Relaxed point defects in Hg3Ge23 (Pm-3n)

Each is one defect in a periodic cell, named by the atoms that it adds and removes. Nearby atoms may have rearranged, and its site needn't be the most stable one. Unless it was free, the lattice is the bulk crystal's, which may come from another functional.

One interstitial H atom (Ge46HHg6, charge +1), loosely relaxed in r2SCAN+rVV10:
53
Lattice="10.5813 0 0 0 10.5813 0 0 0 10.5813" pbc="T T T"
Ge 7.383 1.245 0.008
Ge 5.398 2.684 0.011
Ge 5.302 7.89 0.004
Ge 3.257 9.238 0.008
Hg 7.954 5.251 0.08
H 2.834 1.452 1.175
Ge 10.564 7.335 1.246
Ge 10.545 3.292 1.261
Ge 8.608 8.631 1.937
Ge 8.634 1.94 1.981
Ge 1.925 8.651 1.963
Ge 5.264 4.026 2.072
Ge 5.27 6.504 2.053
Ge 1.772 2.026 2.283
Hg 5.369 0.057 2.667
Ge 10.569 5.307 2.676
Ge 9.299 10.549 3.278
Ge 7.227 3.334 3.37
Ge 3.338 7.241 3.36
Ge 7.212 7.227 3.35
Ge 1.182 10.511 3.36
Ge 3.378 3.381 3.474
Ge 2.027 5.317 4.102
Ge 8.533 5.295 4.057
Ge 7.927 0.005 5.31
Ge 6.552 2.04 5.331
Hg 10.531 2.665 5.254
Ge 4.051 8.53 5.303
Ge 6.525 8.546 5.293
Ge 4.08 2.009 5.361
Hg 0.048 7.919 5.383
Ge 2.658 10.551 5.35
Ge 8.571 5.303 6.532
Ge 2.056 5.282 6.573
Ge 7.252 7.244 7.228
Ge 9.361 0.008 7.332
Ge 3.377 3.351 7.273
Ge 7.272 3.36 7.251
Ge 3.364 7.229 7.255
Ge 1.247 10.577 7.356
Hg 5.215 10.511 7.928
Ge 0.027 5.301 7.959
Ge 5.324 6.534 8.542
Ge 1.951 1.939 8.642
Ge 8.677 1.947 8.65
Ge 5.334 4.073 8.552
Ge 1.938 8.609 8.639
Ge 8.641 8.653 8.639
Ge 0.031 3.255 9.376
Ge 10.565 7.326 9.355
Ge 3.524 1.087 10.285
Hg 2.657 5.326 10.54
Ge 7.315 9.35 10.572

One interstitial H atom (Ge46HHg6, charge -1), loosely relaxed in r2SCAN+rVV10:
53
Lattice="10.5813 0 0 0 10.5813 0 0 0 10.5813" pbc="T T T"
Ge 3.252 1.229 0.018
Ge 7.323 1.253 0.003
Ge 5.301 2.64 0.015
Ge 3.235 9.333 0.025
Hg 7.925 5.25 0.06
Ge 10.551 7.304 1.245
Ge 0.005 3.242 1.26
Ge 8.61 8.626 1.933
Ge 1.934 1.918 1.956
Ge 8.628 1.94 1.957
Ge 5.249 6.51 2.036
Ge 1.916 8.605 1.958
Ge 5.273 4.029 2.054
Hg 5.499 0.334 2.476
Ge 10.542 5.256 2.675
Ge 9.32 10.559 3.248
Ge 3.283 7.139 3.347
Ge 7.199 7.223 3.343
Ge 1.217 10.557 3.273
Ge 3.343 3.305 3.372
Ge 7.219 3.323 3.365
H 4.534 9.593 3.685
Ge 1.991 5.211 4.097
Ge 8.51 5.286 4.052
Ge 4.092 8.644 5.081
Ge 4.032 1.997 5.327
Ge 6.522 2.005 5.313
Hg 10.558 2.605 5.322
Hg 0.019 7.917 5.327
Ge 6.549 8.484 5.324
Ge 7.923 10.549 5.283
Ge 2.567 10.566 5.344
Ge 8.552 5.284 6.53
Ge 2.065 5.306 6.575
Ge 7.245 3.335 7.238
Ge 3.365 7.304 7.169
Ge 3.365 3.342 7.259
Ge 7.249 7.208 7.265
Ge 9.321 10.576 7.335
Ge 1.2 0.03 7.359
Ge 0.013 5.307 7.946
Hg 5.211 10.476 7.958
Ge 5.252 6.537 8.535
Ge 8.653 1.94 8.638
Ge 5.307 4.056 8.55
Ge 1.958 8.637 8.636
Ge 1.941 1.953 8.664
Ge 8.628 8.635 8.651
Ge 0.001 7.333 9.344
Ge 0.002 3.265 9.358
Hg 2.643 5.296 10.527
Ge 5.263 7.936 10.573
Ge 7.307 9.354 10.579

One interstitial H atom (Ge46HHg6, atomic moments summing to 0.6 μB), loosely relaxed in r2SCAN+rVV10:
53
Lattice="10.5813 0 0 0 10.5813 0 0 0 10.5813" pbc="T T T"
Ge 3.247 1.224 0.02
Ge 7.32 1.247 0.005
Ge 5.288 2.645 0.021
Ge 3.229 9.323 0.017
Hg 7.923 5.231 0.052
Ge 10.547 7.304 1.235
Ge 0.003 3.233 1.262
Ge 1.908 8.606 1.949
Ge 8.608 8.626 1.935
Ge 1.932 1.908 1.967
Ge 8.625 1.936 1.962
Ge 5.253 6.506 2.034
Ge 5.269 4.028 2.06
Hg 5.45 0.287 2.462
Ge 10.545 5.26 2.654
Ge 3.295 7.166 3.34
Ge 7.2 7.221 3.34
Ge 1.217 10.547 3.276
Ge 9.321 10.557 3.254
Ge 3.335 3.312 3.374
Ge 7.221 3.326 3.364
H 4.616 9.651 3.692
Ge 8.516 5.288 4.048
Ge 1.996 5.235 4.08
Ge 4.075 8.596 5.167
Ge 4.04 2.012 5.324
Ge 6.523 2.017 5.315
Hg 10.536 2.613 5.284
Hg 0.03 7.926 5.34
Ge 6.552 8.495 5.319
Ge 2.594 10.572 5.34
Ge 7.921 10.564 5.283
Ge 8.555 5.28 6.524
Ge 2.043 5.284 6.553
Ge 7.24 3.341 7.242
Ge 3.346 7.26 7.204
Ge 9.325 0.005 7.332
Ge 3.356 3.342 7.256
Ge 7.251 7.21 7.257
Ge 1.211 0.016 7.358
Ge 0.012 5.301 7.948
Hg 5.238 10.501 7.959
Ge 5.299 4.058 8.549
Ge 5.28 6.537 8.535
Ge 8.648 1.947 8.647
Ge 1.944 8.635 8.633
Ge 8.631 8.643 8.643
Ge 1.94 1.946 8.663
Ge 10.572 7.331 9.34
Ge 0.004 3.261 9.366
Hg 2.642 5.323 10.529
Ge 5.261 7.928 10.574
Ge 7.307 9.347 10.576
